Relaxed surfaces of SSeMg2 (R-3m)

Miller indices refer to the conventional cell with roughly a = 3.8 Å, c = 18.5 Å. A slab's termination, or an adsorbate's site, needn't be the most stable one. Unless it was free, the lattice is the bulk crystal's, which may come from another functional.

A (10-14) slab (12 Mg, 6 S and 6 Se atoms), relaxed in r2SCAN:
24
Lattice="3.7756 0 0 0 7.5527 0 0 0 27.7373" pbc="T T F"
Se 1.888 1.878 7.022
S 1.888 5.682 7.2
Mg 0 3.832 7.314
Mg 0 7.504 7.355
Mg 1.888 1.836 9.793
Mg 1.888 5.715 9.795
S 0 0.016 9.885
Se 0 3.759 9.902
Mg 0 0.059 12.522
S 1.888 1.888 12.528
Se 1.888 5.669 12.513
Mg 0 3.722 12.604
Mg 1.888 1.94 15.133
S 0 3.775 15.209
Mg 1.888 5.603 15.215
Se 0 7.546 15.224
Se 1.888 1.904 17.836
Mg 0 3.826 17.944
S 1.888 5.646 17.852
Mg 0 7.5 17.943
Mg 1.888 1.83 20.423
Mg 1.888 5.711 20.382
S 0 7.533 20.537
Se 0 3.785 20.715
